Relaxed crystal structures

LaYPd4 (Cmcm), relaxed in r2SCAN:
{"group": "Cmcm", "cell": {"a": 4.242, "b": 19.567, "c": 5.87}, "sites": [["La", "4c", 0, 0.4198, 0.25], ["Y", "4c", 0, 0.7251, 0.25], ["Pd", "4a", 0, 0, 0], ["Pd", "4c", 0, 0.575, 0.25], ["Pd", "8f", 0, 0.1489, 0.0187]]}

LaPdPb (P-62m), relaxed in r2SCAN:
{"group": "P-62m", "cell": {"a": 7.853, "c": 4.219}, "sites": [["La", "3f", 0.411, 0, 0], ["Pd", "1a", 0, 0, 0], ["Pd", "2d", "1/3", "2/3", 0.5], ["Pb", "3g", 0.7465, 0, 0.5]]}

LaPdZn (Pnma), relaxed in r2SCAN:
{"group": "Pnma", "cell": {"a": 7.164, "b": 4.491, "c": 8.025}, "sites": [["La", "4c", 0.0323, 0.25, 0.1946], ["Pd", "4c", 0.2755, 0.25, 0.8964], ["Zn", "4c", 0.1553, 0.25, 0.5715]]}

La3Pd3Zn3H2 (P-62m), no spin, relaxed in r2SCAN:
{"group": "P-62m", "cell": {"a": 7.776, "c": 3.918}, "sites": [["La", "3f", 0.4002, 0, 0], ["Pd", "1a", 0, 0, 0], ["Pd", "2d", "1/3", "2/3", 0.5], ["Zn", "3g", 0.7631, 0, 0.5], ["H", "2c", "1/3", "2/3", 0]]}

YPdZn (Pnma), relaxed in r2SCAN:
{"group": "Pnma", "cell": {"a": 6.978, "b": 4.13, "c": 8.08}, "sites": [["Y", "4c", 0.0444, 0.25, 0.1908], ["Pd", "4c", 0.2549, 0.25, 0.8836], ["Zn", "4c", 0.1387, 0.25, 0.5656]]}

La3Pd20Si6 (Fm-3m), relaxed in r2SCAN:
{"group": "Fm-3m", "cell": {"a": 12.361}, "sites": [["La", "4a", 0, 0, 0], ["La", "8c", 0.25, 0.25, 0.25], ["Pd", "32f", 0.3859, 0.3859, 0.3859], ["Pd", "48h", 0, 0.1738, 0.1738], ["Si", "24e", 0.2675, 0, 0]]}
